Relaxed point defects in Os2BeSi (Fm-3m)

Each is one defect in a periodic cell, named by the atoms that it adds and removes. Nearby atoms may have rearranged, and its site needn't be the most stable one. Unless it was free, the lattice is the bulk crystal's, which may come from another functional.

One interstitial H atom (Be4HOs8Si4), relaxed in r2SCAN with the lattice free:
17
Lattice="0 -0.0031 -5.7596 5.7667 0 0 0 -5.755 -0.0031" pbc="T T T"
Be 0.003 -0.072 -5.593
Os 1.478 -1.472 -4.353
Os 4.296 -1.472 -4.353
Os 1.441 -4.311 -4.329
Os 4.333 -4.311 -4.329
Si 0.003 -0.059 -3.024
Be 0.003 -2.874 -2.895
Si 2.887 -2.862 -2.887
Be 2.887 -0.006 -2.911
Os 1.43 -1.419 -1.471
Os 4.344 -1.419 -1.471
Os 1.489 -4.298 -1.446
Os 4.284 -4.298 -1.446
H 0.003 -5.135 -1.262
Si 0.003 -2.855 -0.016
Be 2.887 -2.881 -0.042
Si 2.887 -0.004 -0.001
